Relaxed crystal structures

ScSn2TaO6 (R3m), relaxed in r2SCAN:
{"group": "R3m", "cell": {"a": 5.781, "c": 14.329}, "sites": [["Sc", "3a", 0, 0, 0], ["Sn", "3a", 0, 0, 0.2203], ["Sn", "3a", 0, 0, 0.7174], ["Ta", "3a", 0, 0, 0.5049], ["O", "9b", 0.1514, 0.8486, 0.6056], ["O", "9b", 0.1614, 0.8386, 0.1113]]}

TlScO2 (Pmmn), relaxed in r2SCAN:
{"group": "Pmmn", "origin": 1, "cell": {"a": 3.177, "b": 4.093, "c": 9.819}, "sites": [["Sc", "2a", 0, 0, 0.0964], ["O", "2b", 0, 0.5, 0.0566], ["O", "2b", 0, 0.5, 0.7659], ["Tl", "2b", 0, 0.5, 0.3498]]}

TlScO2 (Pmn21), relaxed in r2SCAN:
{"group": "Pmn2_1", "cell": {"a": 4.039, "b": 10.122, "c": 3.236}, "sites": [["Tl", "2a", 0, 0.1466, 0], ["Sc", "2a", 0, 0.5944, 0.1456], ["O", "2a", 0, 0.4482, 0.651], ["O", "2a", 0, 0.7266, 0.6514]]}

BiScO2S (P3m1), relaxed in r2SCAN:
{"group": "P3m1", "cell": {"a": 3.743, "c": 6.57}, "sites": [["S", "1a", 0, 0, 0], ["Sc", "1b", "1/3", "2/3", 0.2594], ["O", "1b", "1/3", "2/3", 0.5793], ["O", "1c", "2/3", "1/3", 0.3361], ["Bi", "1c", "2/3", "1/3", 0.6949]]}
